Relaxed crystal structures

FeGeO3 (C2/c), relaxed in r2SCAN:
{"group": "C2/c", "cell": {"a": 9.874, "b": 9.05, "c": 5.175, "beta": 101.79}, "sites": [["Fe", "4e", 0, 0.9126, 0.25], ["Fe", "4e", 0, 0.2653, 0.25], ["Ge", "8f", 0.3026, 0.0931, 0.215], ["O", "8f", 0.1217, 0.0893, 0.1384], ["O", "8f", 0.3852, 0.2436, 0.3821], ["O", "8f", 0.3604, 0.0676, 0.9113]]}

BiFeO3 (Pcca), relaxed in r2SCAN:
{"group": "Pcca", "cell": {"a": 5.454, "b": 5.218, "c": 10.037}, "sites": [["Bi", "4d", 0.25, 0, 0.108], ["Fe", "4e", 0.25, 0.5, 0.3588], ["O", "4c", 0, 0.375, 0.25], ["O", "8f", 0.0942, 0.2276, 0.9501]]}

FeSbO3 (Pcca), relaxed in r2SCAN:
{"group": "Pcca", "cell": {"a": 5.33, "b": 5.184, "c": 10.007}, "sites": [["Sb", "4d", 0.25, 0, 0.0993], ["Fe", "4e", 0.25, 0.5, 0.3613], ["O", "4c", 0, 0.393, 0.25], ["O", "8f", 0.0867, 0.2222, 0.9583]]}

BiFeO3 (P2/c), relaxed in r2SCAN:
{"group": "P2/c", "cell": {"a": 11.046, "b": 5.689, "c": 5.604, "beta": 75.27}, "sites": [["Bi", "4g", 0.364, 0.302, 0.5253], ["Fe", "4g", 0.1631, 0.1709, 0.1483], ["O", "2e", 0, 0.2163, 0.25], ["O", "2f", 0.5, 0.5721, 0.25], ["O", "4g", 0.2246, 0.0696, 0.8216], ["O", "4g", 0.2664, 0.417, 0.2247]]}

BiFeO3 (P2/c), relaxed in r2SCAN:
{"group": "P2/c", "cell": {"a": 5.541, "b": 5.147, "c": 5.868, "beta": 104.02}, "sites": [["Bi", "2e", 0, 0.1913, 0.25], ["Fe", "2f", 0.5, 0.295, 0.75], ["O", "2b", 0.5, 0.5, 0], ["O", "4g", 0.2135, 0.0902, 0.6279]]}

BiFeO3 (C2/c), relaxed in r2SCAN:
{"group": "C2/c", "cell": {"a": 11.062, "b": 10.145, "c": 5.801, "beta": 104.24}, "sites": [["Bi", "8f", 0.24, 0.0985, 0.3065], ["Fe", "4e", 0, 0.3601, 0.25], ["Fe", "4e", 0, 0.8423, 0.25], ["O", "8f", 0.0428, 0.2594, 0.5205], ["O", "8f", 0.1348, 0.0541, 0.9173], ["O", "8f", 0.1498, 0.4579, 0.316]]}

FeSbO3 (C2/c), relaxed in r2SCAN:
{"group": "C2/c", "cell": {"a": 11.018, "b": 10.139, "c": 5.605, "beta": 103.17}, "sites": [["Sb", "8f", 0.2435, 0.0912, 0.2915], ["Fe", "4e", 0, 0.36, 0.25], ["Fe", "4e", 0, 0.851, 0.25], ["O", "8f", 0.0318, 0.2565, 0.5165], ["O", "8f", 0.1382, 0.0427, 0.9129], ["O", "8f", 0.1501, 0.4637, 0.3423]]}

SrCoO3 (P63/mmc), relaxed in r2SCAN:
{"group": "P6_3/mmc", "cell": {"a": 5.393, "c": 4.651}, "sites": [["Sr", "2d", "1/3", "2/3", 0.75], ["Co", "2a", 0, 0, 0], ["O", "6h", 0.1552, 0.3104, 0.25]]}
